Relaxed structures from a DFT study of Al at the (11-24)[1-100] symmetric tilt grain boundary in hcp Ru

They can include metastable forms and reference structures, such as a clean host or a free molecule. Learned potentials proposed many of the starting structures, and made any amorphous part.

A bicrystal and its third vector (AlRu119), relaxed in r2SCAN:
120
Lattice="4.6836 -6.8859 0.0049 4.6836 6.8859 -0.0054 -0.0011 -0.0193 25.765" pbc="T T T"
Ru 4.288 -2.729 0.004
Ru 2.736 0.713 0.001
Ru 7.42 0.712 0.001
Ru 4.291 4.155 0.001
Ru 5.076 -5.18 1.166
Ru 1.95 -1.739 1.168
Ru 6.631 -1.738 1.168
Ru 5.074 1.705 1.161
Ru 4.274 -0.72 1.788
Ru 2.749 2.724 1.778
Ru 7.434 2.721 1.784
Ru 4.274 6.166 1.781
Ru 5.042 -3.056 2.621
Ru 1.982 0.388 2.616
Ru 6.664 0.389 2.616
Ru 5.041 3.832 2.618
Ru 4.253 -5.439 3.561
Ru 2.769 -1.999 3.568
Ru 7.455 -1.992 3.564
Ru 4.257 1.444 3.562
Ru 5.073 -0.93 4.34
Ru 1.953 2.511 4.333
Ru 6.634 2.512 4.335
Ru 5.073 5.955 4.335
Ru 4.301 -3.316 5.195
Ru 2.725 0.125 5.188
Ru 7.41 0.115 5.198
Ru 4.299 3.565 5.196
Ru 5.08 -5.686 6.012
Ru 1.949 -2.246 6.014
Ru 6.626 -2.249 6.014
Ru 5.078 1.196 6.013
Ru 4.287 -1.202 6.885
Ru 2.739 2.246 6.864
Ru 7.421 2.248 6.874
Ru 4.292 5.689 6.877
Ru 5.058 -3.573 7.694
Ru 1.961 -0.126 7.705
Ru 6.646 -0.129 7.702
Ru 5.069 3.314 7.678
Ru 4.295 -5.968 8.565
Ru 2.733 -2.518 8.569
Ru 7.416 -2.529 8.562
Ru 4.291 0.925 8.564
Ru 5.107 -1.446 9.326
Ru 1.919 2.006 9.325
Ru 6.592 2.003 9.324
Ru 5.108 5.443 9.334
Ru 2.72 -0.415 10.249
Ru 4.322 3.072 10.223
Ru 4.337 -3.838 10.282
Ru 7.399 -0.354 10.274
Ru 5.025 -6.212 11.098
Ru 1.921 -2.728 11.128
Ru 6.606 -2.696 11.067
Ru 5.104 0.686 11.094
Ru 4.293 -1.721 11.728
Al 2.709 1.724 11.686
Ru 7.411 1.758 11.733
Ru 4.266 5.145 11.718
Ru 5.125 -4.192 12.895
Ru 1.947 -0.707 12.921
Ru 6.636 -0.739 12.893
Ru 5.031 2.704 12.912
Ru 4.282 -1.742 14.05
Ru 7.415 1.707 14.042
Ru 4.29 5.139 14.044
Ru 2.72 1.692 14.055
Ru 5.086 -6.206 14.658
Ru 1.929 -2.761 14.657
Ru 6.618 -2.758 14.661
Ru 5.095 0.681 14.651
Ru 4.32 -3.866 15.511
Ru 2.688 -0.428 15.512
Ru 7.383 -0.426 15.506
Ru 4.328 3.009 15.504
Ru 5.11 -1.487 16.443
Ru 1.914 1.962 16.434
Ru 6.597 1.957 16.443
Ru 5.106 5.401 16.443
Ru 4.291 -5.997 17.222
Ru 2.728 -2.553 17.223
Ru 7.412 -2.551 17.221
Ru 4.298 0.892 17.217
Ru 5.066 -3.617 18.065
Ru 1.957 -0.167 18.077
Ru 6.639 -0.169 18.075
Ru 5.064 3.277 18.069
Ru 4.287 -1.233 18.895
Ru 2.734 2.205 18.887
Ru 7.419 2.207 18.889
Ru 4.286 5.65 18.888
Ru 5.079 -5.726 19.765
Ru 1.946 -2.283 19.765
Ru 6.628 -2.283 19.765
Ru 5.078 1.159 19.761
Ru 4.302 -3.355 20.578
Ru 2.722 0.087 20.576
Ru 7.405 0.089 20.577
Ru 4.3 3.532 20.576
Ru 5.07 -0.97 21.435
Ru 1.951 2.473 21.429
Ru 6.635 2.473 21.43
Ru 5.071 5.915 21.429
Ru 4.254 -5.479 22.209
Ru 2.769 -2.036 22.212
Ru 7.451 -2.036 22.21
Ru 4.254 1.409 22.206
Ru 1.981 0.35 23.15
Ru 6.664 0.349 23.148
Ru 5.041 3.792 23.148
Ru 5.042 -3.092 23.155
Ru 4.274 -0.757 23.991
Ru 2.749 2.684 23.985
Ru 7.431 2.687 23.986
Ru 4.275 6.129 23.986
Ru 5.073 -5.219 24.608
Ru 1.947 -1.775 24.609
Ru 6.634 -1.778 24.609
Ru 5.075 1.666 24.603

A bicrystal and its third vector (Ru120), relaxed in r2SCAN:
120
Lattice="4.6836 -6.8859 0 4.6836 6.8859 0 0 0 25.7692" pbc="T T T"
Ru 4.29 -2.729 0
Ru 2.736 0.714 0
Ru 7.419 0.714 0
Ru 4.29 4.157 0
Ru 5.076 -5.18 1.162
Ru 1.95 -1.737 1.162
Ru 6.633 -1.737 1.162
Ru 5.076 1.706 1.162
Ru 4.276 -0.718 1.78
Ru 2.75 2.725 1.78
Ru 7.433 2.725 1.78
Ru 4.276 6.168 1.78
Ru 5.043 -3.053 2.616
Ru 1.983 0.39 2.616
Ru 6.666 0.39 2.616
Ru 5.043 3.833 2.616
Ru 4.255 -5.439 3.56
Ru 2.771 -1.996 3.56
Ru 7.455 -1.996 3.56
Ru 4.255 1.447 3.56
Ru 5.072 -0.931 4.335
Ru 1.953 2.512 4.335
Ru 6.637 2.512 4.335
Ru 5.072 5.955 4.335
Ru 4.302 -3.316 5.19
Ru 2.724 0.127 5.19
Ru 7.407 0.127 5.19
Ru 4.302 3.57 5.19
Ru 5.079 -5.689 6.006
Ru 1.946 -2.246 6.006
Ru 6.63 -2.246 6.006
Ru 5.079 1.197 6.006
Ru 4.288 -1.197 6.878
Ru 2.737 2.246 6.878
Ru 7.421 2.246 6.878
Ru 4.288 5.689 6.878
Ru 5.066 -3.57 7.694
Ru 1.96 -0.127 7.694
Ru 6.643 -0.127 7.694
Ru 5.066 3.316 7.694
Ru 4.295 -5.955 8.549
Ru 2.731 -2.512 8.549
Ru 7.414 -2.512 8.549
Ru 4.295 0.931 8.549
Ru 5.113 -1.447 9.325
Ru 1.913 1.996 9.325
Ru 6.596 1.996 9.325
Ru 5.113 5.439 9.325
Ru 4.324 -3.833 10.268
Ru 2.701 -0.39 10.268
Ru 7.385 -0.39 10.268
Ru 4.324 3.053 10.268
Ru 5.091 -6.168 11.105
Ru 1.934 -2.725 11.105
Ru 6.618 -2.725 11.105
Ru 5.091 0.718 11.105
Ru 4.291 -1.706 11.723
Ru 2.734 1.737 11.723
Ru 7.418 1.737 11.723
Ru 4.291 5.18 11.723
Ru 5.078 -4.157 12.885
Ru 1.948 -0.714 12.885
Ru 6.631 -0.714 12.885
Ru 5.078 2.729 12.885
Ru 4.291 -1.706 14.046
Ru 2.734 1.737 14.046
Ru 7.418 1.737 14.046
Ru 4.291 5.18 14.046
Ru 5.091 -6.168 14.664
Ru 1.934 -2.725 14.664
Ru 6.618 -2.725 14.664
Ru 5.091 0.718 14.664
Ru 4.324 -3.833 15.501
Ru 2.701 -0.39 15.501
Ru 7.385 -0.39 15.501
Ru 4.324 3.053 15.501
Ru 5.113 -1.447 16.445
Ru 1.913 1.996 16.445
Ru 6.596 1.996 16.445
Ru 5.113 5.439 16.445
Ru 4.295 -5.955 17.22
Ru 2.731 -2.512 17.22
Ru 7.414 -2.512 17.22
Ru 4.295 0.931 17.22
Ru 5.066 -3.57 18.075
Ru 1.96 -0.127 18.075
Ru 6.643 -0.127 18.075
Ru 5.066 3.316 18.075
Ru 4.288 -1.197 18.891
Ru 2.737 2.246 18.891
Ru 7.421 2.246 18.891
Ru 4.288 5.689 18.891
Ru 5.079 -5.689 19.763
Ru 1.946 -2.246 19.763
Ru 6.63 -2.246 19.763
Ru 5.079 1.197 19.763
Ru 4.302 -3.316 20.579
Ru 2.724 0.127 20.579
Ru 7.407 0.127 20.579
Ru 4.302 3.57 20.579
Ru 5.072 -0.931 21.434
Ru 1.953 2.512 21.434
Ru 6.637 2.512 21.434
Ru 5.072 5.955 21.434
Ru 4.255 -5.439 22.209
Ru 2.771 -1.996 22.209
Ru 7.455 -1.996 22.209
Ru 4.255 1.447 22.209
Ru 5.043 -3.053 23.153
Ru 1.983 0.39 23.153
Ru 6.666 0.39 23.153
Ru 5.043 3.833 23.153
Ru 4.276 -0.718 23.99
Ru 2.75 2.725 23.99
Ru 7.433 2.725 23.99
Ru 4.276 6.168 23.99
Ru 5.076 -5.18 24.607
Ru 1.95 -1.737 24.607
Ru 6.633 -1.737 24.607
Ru 5.076 1.706 24.607

A bicrystal and its third vector (AlRu59), relaxed in r2SCAN:
60
Lattice="4.6836 0 0.0039 0 6.8859 -0.0088 0.0214 -0.0331 25.7495" pbc="T T T"
Ru 2.737 0.714 0.001
Ru 4.291 4.16 -0.002
Ru 0.39 1.707 1.16
Ru 1.947 5.151 1.162
Ru 2.75 2.723 1.782
Ru 4.273 6.168 1.782
Ru 1.98 0.391 2.615
Ru 0.357 3.832 2.617
Ru 4.256 1.449 3.555
Ru 2.77 4.894 3.557
Ru 1.951 2.515 4.331
Ru 0.389 5.959 4.333
Ru 2.727 0.119 5.196
Ru 4.298 3.566 5.195
Ru 0.395 1.202 6.01
Ru 1.948 4.641 6.006
Ru 2.739 2.252 6.856
Ru 4.291 5.693 6.876
Ru 0.378 3.317 7.672
Ru 1.964 6.763 7.698
Ru 4.293 0.914 8.581
Ru 2.735 4.358 8.566
Ru 1.912 2.012 9.319
Ru 0.423 5.445 9.323
Ru 4.331 3.074 10.224
Ru 2.717 6.505 10.238
Ru 0.36 0.665 11.124
Ru 1.921 4.188 11.068
Al 2.694 1.764 11.683
Ru 4.277 5.139 11.709
Ru 0.427 2.686 12.911
Ru 1.988 6.16 12.905
Ru 2.773 1.669 14.038
Ru 4.334 5.122 14.031
Ru 0.453 0.659 14.627
Ru 1.981 4.105 14.638
Ru 4.371 2.993 15.499
Ru 2.733 6.437 15.494
Ru 1.962 1.938 16.418
Ru 0.467 5.374 16.427
Ru 4.342 0.865 17.202
Ru 2.774 4.307 17.202
Ru 0.429 3.244 18.045
Ru 2 6.691 18.055
Ru 2.779 2.179 18.873
Ru 4.332 5.628 18.876
Ru 0.442 1.135 19.748
Ru 1.992 4.578 19.744
Ru 2.768 0.063 20.562
Ru 4.348 3.506 20.558
Ru 1.998 2.446 21.413
Ru 0.434 5.889 21.413
Ru 4.301 1.382 22.189
Ru 2.814 4.822 22.19
Ru 2.027 0.321 23.132
Ru 0.405 3.766 23.134
Ru 2.795 2.658 23.97
Ru 4.322 6.103 23.97
Ru 0.437 1.639 24.586
Ru 1.997 5.081 24.588

A bicrystal and its third vector (Ru60), relaxed in r2SCAN:
60
Lattice="4.6836 0 0 0 6.8859 0 0 0 25.7631" pbc="T T T"
Ru 2.736 0.714 0
Ru 4.29 4.157 0
Ru 0.392 1.705 1.162
Ru 1.95 5.148 1.162
Ru 2.749 2.725 1.778
Ru 4.277 6.168 1.778
Ru 1.983 0.389 2.616
Ru 0.359 3.832 2.616
Ru 4.254 1.447 3.559
Ru 2.771 4.89 3.559
Ru 1.954 2.512 4.334
Ru 0.388 5.955 4.334
Ru 2.724 0.127 5.189
Ru 4.301 3.57 5.189
Ru 0.395 1.197 6.005
Ru 1.946 4.64 6.005
Ru 2.737 2.246 6.877
Ru 4.288 5.689 6.877
Ru 0.382 3.316 7.693
Ru 1.96 6.759 7.693
Ru 4.295 0.931 8.547
Ru 2.73 4.374 8.547
Ru 1.913 1.996 9.322
Ru 0.429 5.439 9.322
Ru 4.325 3.054 10.266
Ru 2.701 6.497 10.266
Ru 0.407 0.718 11.103
Ru 1.935 4.161 11.103
Ru 2.734 1.738 11.72
Ru 4.292 5.181 11.72
Ru 0.394 2.729 12.882
Ru 1.948 6.172 12.882
Ru 2.734 1.738 14.044
Ru 4.292 5.181 14.044
Ru 0.407 0.718 14.66
Ru 1.935 4.161 14.66
Ru 4.325 3.054 15.497
Ru 2.701 6.497 15.497
Ru 1.913 1.996 16.441
Ru 0.429 5.439 16.441
Ru 4.295 0.931 17.216
Ru 2.73 4.374 17.216
Ru 0.382 3.316 18.07
Ru 1.96 6.759 18.07
Ru 2.737 2.246 18.886
Ru 4.288 5.689 18.886
Ru 0.395 1.197 19.758
Ru 1.946 4.64 19.758
Ru 2.724 0.127 20.574
Ru 4.301 3.57 20.574
Ru 1.954 2.512 21.429
Ru 0.388 5.955 21.429
Ru 4.254 1.447 22.204
Ru 2.771 4.89 22.204
Ru 1.983 0.389 23.147
Ru 0.359 3.832 23.147
Ru 2.749 2.725 23.985
Ru 4.277 6.168 23.985
Ru 0.392 1.705 24.601
Ru 1.95 5.148 24.601
